Relaxed structures: Fddd Sc2S3(001) on P-3m1 CaMg2N2(0001)

3 cells of Sc2S3(001) on 10 of CaMg2N2(0001), with [110] along [1-100]; the film is strained by −2.4% and −4.2% in the plane and +1.8% along its normal. The learned potential PET-MAD placed the film on the substrate, for up to three pairs of terminations. DFT then relaxed up to 6 Å on each side of the interface, with the rest of the substrate held and the rest of the film rigid, and the same atoms of each slab alone.

The interface (30 Ca, 60 Mg, 60 N, 72 S and 48 Sc atoms), relaxed in r2SCAN+rVV10:
270
Lattice="0 6.1023 0 -17.6157 0 0 0 0 53.76" pbc="T T F"
Mg -15.854 1.019 7.229
Mg -12.331 1.019 7.229
Mg -8.808 1.019 7.229
Mg -5.285 1.019 7.229
Mg -1.761 1.019 7.229
Mg -14.092 4.07 7.229
Mg -10.569 4.07 7.229
Mg -7.046 4.07 7.229
Mg -3.523 4.07 7.229
Mg 0 4.07 7.229
N -14.092 2.035 7.821
N -10.569 2.035 7.821
N -7.046 2.035 7.821
N -3.522 2.035 7.821
N 0.001 2.035 7.821
N -15.853 5.086 7.821
N -12.33 5.086 7.821
N -8.807 5.086 7.821
N -5.284 5.086 7.821
N -1.761 5.086 7.821
Ca -17.609 0.004 9.422
Ca -14.086 0.004 9.422
Ca -10.563 0.004 9.422
Ca -7.04 0.004 9.422
Ca -3.517 0.004 9.422
Ca -15.847 3.055 9.422
Ca -12.324 3.055 9.422
Ca -8.801 3.055 9.422
Ca -5.278 3.055 9.422
Ca -1.755 3.055 9.422
N -15.853 1.017 11.048
N -12.33 1.017 11.048
N -8.807 1.017 11.048
N -5.284 1.017 11.048
N -1.761 1.017 11.048
N -14.092 4.068 11.048
N -10.568 4.068 11.048
N -7.045 4.068 11.048
N -3.522 4.068 11.048
N 0.001 4.068 11.048
Mg -14.092 2.034 11.594
Mg -10.569 2.034 11.594
Mg -7.046 2.034 11.594
Mg -3.522 2.034 11.594
Mg 0.001 2.034 11.594
Mg -15.853 5.085 11.594
Mg -12.33 5.085 11.594
Mg -8.807 5.085 11.594
Mg -5.284 5.085 11.594
Mg -1.761 5.085 11.594
Mg -15.854 1.017 13.283
Mg -12.331 1.017 13.283
Mg -8.808 1.017 13.283
Mg -5.285 1.017 13.283
Mg -1.762 1.017 13.283
Mg -14.093 4.068 13.283
Mg -10.569 4.068 13.283
Mg -7.046 4.068 13.283
Mg -3.523 4.068 13.283
Mg 0 4.068 13.283
N -14.093 2.034 13.841
N -10.569 2.034 13.841
N -7.046 2.034 13.841
N -3.523 2.034 13.841
N 0 2.034 13.841
N -15.854 5.085 13.841
N -12.331 5.085 13.841
N -8.808 5.085 13.841
N -5.285 5.085 13.841
N -1.762 5.085 13.841
Ca -14.093 0 15.458
Ca -10.569 0 15.458
Ca -7.046 0 15.458
Ca -3.523 0 15.458
Ca 0 0 15.458
Ca -15.854 3.051 15.458
Ca -12.331 3.051 15.458
Ca -8.808 3.051 15.458
Ca -5.285 3.051 15.458
Ca -1.762 3.051 15.458
N -15.854 1.017 17.074
N -12.331 1.017 17.074
N -8.808 1.017 17.074
N -5.285 1.017 17.074
N -1.762 1.017 17.074
N -14.093 4.068 17.074
N -10.569 4.068 17.074
N -7.046 4.068 17.074
N -3.523 4.068 17.074
N 0 4.068 17.074
Mg -14.093 2.034 17.632
Mg -10.569 2.034 17.632
Mg -7.046 2.034 17.632
Mg -3.523 2.034 17.632
Mg 0 2.034 17.632
Mg -15.854 5.085 17.632
Mg -12.331 5.085 17.632
Mg -8.808 5.085 17.632
Mg -5.285 5.085 17.632
Mg -1.762 5.085 17.632
Mg -15.863 1.023 19.337
Mg -12.326 1.017 19.339
Mg -8.82 1.01 19.316
Mg -5.272 1.023 19.316
Mg -1.755 0.996 19.334
Mg -14.094 4.066 19.319
Mg -10.567 4.074 19.312
Mg -7.04 4.053 19.331
Mg -3.535 4.076 19.333
Mg -0.001 4.084 19.355
N -14.082 2.035 19.88
N -10.572 2.039 19.88
N -7.051 2.026 19.885
N -3.52 2.037 19.87
N -0.006 2.045 19.906
N -15.849 5.089 19.889
N -12.328 5.088 19.879
N -8.799 5.074 19.875
N -5.306 5.088 19.872
N -1.76 5.074 19.886
Ca -7.035 0.08 21.415
Ca -15.777 3.037 21.511
Ca -8.898 2.986 21.474
Ca -1.858 2.982 21.466
Ca -12.319 3.164 21.478
Ca -10.479 6.032 21.524
Ca -14.173 6.06 21.473
Ca -3.548 6.089 21.504
Ca -17.593 0.134 21.592
Ca -5.21 2.985 21.561
N -8.834 0.954 22.888
N -15.794 1.082 22.919
N -3.532 4.049 22.917
N -14.071 4.079 22.921
N -10.545 4.076 22.941
N -5.295 0.989 22.977
N -1.744 1.022 23.027
Mg -1.939 5.12 23.725
Mg -7.112 1.735 23.769
Mg -14.194 2.135 23.783
Mg -10.414 2.128 23.836
Mg -3.441 2.059 23.837
Mg -5.188 5.139 23.822
Mg -12.344 4.909 23.875
Mg -8.851 5.094 23.892
Mg -15.62 5.272 23.93
N -12.308 1.036 23.97
Mg -0.018 1.995 24.004
N -7.024 3.89 24.022
N -17.555 4.267 24.019
Sc -12.233 1.018 26.02
Sc -6.581 3.435 25.988
Sc -0.226 4.714 26.005
S -16.609 0.877 26.076
S -7.776 1.086 26.097
S -2.039 2.919 26.068
S -10.694 3.075 26.137
S -13.718 5.011 26.093
S -4.776 5.207 26.204
S -4.996 2.163 27.812
S -1.816 5.928 27.795
S -10.758 0.007 27.865
Sc -6.315 0.095 27.948
Sc -0.507 1.895 27.892
S -13.685 1.987 27.873
Sc -9.261 2.039 27.946
Sc -12.211 4.047 27.905
Sc -3.396 4.022 27.931
Sc -15.145 6.044 27.95
S -16.547 3.921 27.973
S -7.872 4.164 27.993
S -16.642 0.957 29.741
S -10.772 3.045 29.749
S -1.92 2.953 29.738
S -13.656 5.044 29.749
Sc -12.208 0.993 29.791
S -7.792 1.039 29.776
Sc -6.322 3.083 29.794
Sc -0.476 5.01 29.789
S -4.862 5.124 29.759
Sc -0.463 2.01 31.636
Sc -12.207 4.044 31.636
Sc -6.335 6.078 31.636
S -10.759 0.001 31.688
S -13.654 1.983 31.689
S -4.887 2.035 31.688
S -7.782 4.017 31.689
S -16.631 4.069 31.688
S -1.91 6.051 31.689
S -16.642 1.009 33.521
Sc -12.206 0.993 33.548
S -7.771 0.975 33.522
Sc -3.401 0.992 33.485
Sc -15.145 3.026 33.485
S -10.771 3.043 33.521
Sc -6.334 3.027 33.548
S -1.899 3.009 33.522
S -13.643 5.043 33.522
Sc -9.273 5.06 33.485
S -4.899 5.077 33.521
Sc -0.462 5.061 33.548
S -13.708 2.016 35.345
S -4.835 2.005 35.347
S -16.579 4.039 35.347
S -7.836 4.05 35.345
S -10.707 6.074 35.347
S -1.964 6.084 35.345
Sc -0.464 2.01 35.413
Sc -12.208 4.045 35.413
Sc -6.336 6.079 35.413
Sc -3.4 0.991 37.24
Sc -15.144 3.025 37.24
Sc -9.272 5.059 37.24
S -16.645 0.999 37.308
S -7.77 0.986 37.308
S -10.773 3.033 37.308
S -1.898 3.02 37.308
S -13.642 5.054 37.308
S -4.901 5.067 37.308
S -13.707 2.025 39.13
Sc -9.271 2.008 39.103
S -4.835 1.991 39.132
S -16.579 4.025 39.132
Sc -3.399 4.042 39.103
S -7.835 4.059 39.13
Sc -15.143 6.076 39.103
S -10.707 6.059 39.132
S -1.963 6.093 39.13
Sc -0.465 2.008 39.169
Sc -12.209 4.042 39.169
Sc -6.337 6.076 39.169
S -16.591 0.966 40.966
S -7.824 1.018 40.964
Sc -3.399 0.991 41.017
Sc -15.143 3.025 41.017
S -10.719 3 40.966
S -1.953 3.053 40.964
S -4.847 5.034 40.966
S -13.696 5.087 40.964
Sc -9.271 5.059 41.017
Sc -9.272 2.009 42.808
Sc -3.4 4.043 42.808
Sc -15.144 6.078 42.808
S -13.691 2.022 42.911
S -4.851 1.998 42.91
S -16.595 4.032 42.91
S -7.819 4.056 42.911
S -10.723 6.066 42.91
S -1.948 6.09 42.911
S -16.629 1 44.681
S -7.793 0.987 44.682
S -10.757 3.034 44.681
S -1.921 3.021 44.682
S -13.665 5.055 44.682
S -4.885 5.068 44.681
Sc -12.212 0.993 44.79
Sc -3.403 0.995 44.794
Sc -15.147 3.029 44.794
Sc -6.34 3.027 44.79
Sc -9.275 5.063 44.794
Sc -0.468 5.061 44.79
Sc -9.276 2.012 46.337
Sc -3.404 4.046 46.337
Sc -15.148 6.08 46.337
S -10.69 0.06 46.602
S -13.733 1.923 46.604
S -4.818 2.094 46.602
S -7.861 3.957 46.604
S -16.562 4.128 46.602
S -1.989 5.991 46.604

The strained slab of Fddd Sc2S3(001) alone (72 S and 48 Sc atoms), relaxed in r2SCAN+rVV10:
120
Lattice="0 6.1023 0 -17.6157 0 0 0 0 33.6" pbc="T T F"
S -16.669 0.9 6.524
S -7.756 1.071 6.527
S -10.795 2.934 6.525
S -1.885 3.106 6.527
S -4.924 4.969 6.525
S -13.629 5.139 6.527
Sc -12.213 0.988 6.791
Sc -6.339 3.022 6.792
Sc -0.47 5.056 6.791
Sc -9.277 2.002 8.332
Sc -0.468 2.005 8.334
Sc -12.211 4.039 8.336
Sc -3.405 4.037 8.336
Sc -15.149 6.071 8.335
Sc -6.34 6.073 8.336
S -13.697 2.011 8.446
S -4.857 1.996 8.447
S -16.602 4.029 8.446
S -7.823 4.045 8.446
S -10.729 6.063 8.446
S -1.952 6.078 8.447
S -16.63 0.999 10.213
S -7.788 0.974 10.214
S -10.758 3.033 10.213
S -1.915 3.009 10.215
S -13.659 5.043 10.214
S -4.887 5.067 10.214
Sc -12.209 0.987 10.318
Sc -6.339 3.02 10.318
Sc -0.466 5.054 10.319
Sc -0.465 2.002 12.108
Sc -12.209 4.036 12.108
Sc -6.337 6.07 12.108
S -13.656 1.976 12.161
S -4.889 2.027 12.16
S -7.784 4.01 12.161
S -16.633 4.062 12.16
S -1.912 6.044 12.161
S -10.761 6.096 12.16
S -16.645 1.001 13.994
Sc -12.208 0.985 14.021
S -7.773 0.967 13.994
Sc -3.403 0.984 13.957
Sc -15.147 3.018 13.957
S -10.773 3.035 13.994
Sc -6.337 3.019 14.021
S -1.901 3.001 13.994
S -13.645 5.035 13.994
Sc -9.275 5.053 13.957
S -4.901 5.069 13.994
Sc -0.465 5.054 14.021
S -13.711 2.009 15.817
S -4.838 1.998 15.819
S -16.582 4.032 15.819
S -7.839 4.043 15.817
S -10.71 6.066 15.819
S -1.967 6.077 15.817
Sc -0.466 2.003 15.885
Sc -12.21 4.037 15.885
Sc -6.338 6.071 15.885
Sc -3.403 0.984 17.712
Sc -15.146 3.018 17.712
Sc -9.275 5.052 17.712
S -16.648 0.991 17.78
S -7.773 0.979 17.78
S -10.776 3.026 17.78
S -1.901 3.013 17.78
S -13.645 5.047 17.78
S -4.904 5.06 17.78
S -13.709 2.017 19.603
Sc -9.273 2.001 19.576
S -4.837 1.984 19.605
Sc -0.467 2 19.642
S -16.581 4.018 19.605
Sc -12.211 4.034 19.642
Sc -3.402 4.035 19.576
S -7.837 4.051 19.603
Sc -15.145 6.069 19.576
S -10.709 6.052 19.605
Sc -6.339 6.068 19.642
S -1.965 6.085 19.603
S -16.594 0.959 21.438
S -7.827 1.011 21.436
S -10.722 2.993 21.438
S -1.955 3.045 21.436
S -4.85 5.027 21.438
S -13.699 5.079 21.436
Sc -3.401 0.983 21.49
Sc -15.145 3.017 21.49
Sc -9.273 5.051 21.49
Sc -9.274 2.002 23.28
Sc -3.402 4.036 23.28
Sc -15.146 6.07 23.28
S -13.694 2.014 23.384
S -4.854 1.991 23.383
S -16.598 4.025 23.383
S -7.822 4.048 23.384
S -10.726 6.059 23.383
S -1.95 6.082 23.384
S -16.631 0.993 25.153
S -7.795 0.979 25.154
S -10.759 3.027 25.153
S -1.923 3.013 25.154
S -13.667 5.047 25.154
S -4.887 5.061 25.153
Sc -12.214 0.985 25.262
Sc -3.405 0.988 25.267
Sc -15.149 3.022 25.267
Sc -6.343 3.019 25.262
Sc -9.277 5.056 25.267
Sc -0.471 5.054 25.262
Sc -9.278 2.004 26.81
Sc -3.406 4.038 26.81
Sc -15.15 6.072 26.81
S -10.692 0.052 27.074
S -13.735 1.916 27.076
S -4.82 2.087 27.074
S -7.863 3.95 27.076
S -16.564 4.121 27.074
S -1.991 5.984 27.076
